Relaxed structures from a DFT study of a 4-layer stack of WS2 in AbA BcB CaC AbA stacking; sites lettered from the bottom, anions in capitals

They can include metastable forms, forms that only their symmetry keeps from distorting, and reference structures, such as a clean host or a free molecule. Many lattices were held, and may come from another functional.

A free-standing sheet (8 S and 4 W atoms), relaxed in optB86b-vdW:
12
Lattice="2.7439 -1.5842 0 2.7439 1.5842 0 0 0 37" pbc="T T F"
S 0 0 7.583
W 1.829 0 9.161
S 0 0 10.742
S 1.829 0 13.808
W 3.659 0 15.388
S 1.829 0 16.968
S 3.659 0 20.032
W 0 0 21.611
S 3.659 0 23.192
S 0 0 26.259
W 1.829 0 27.838
S 0 0 29.418
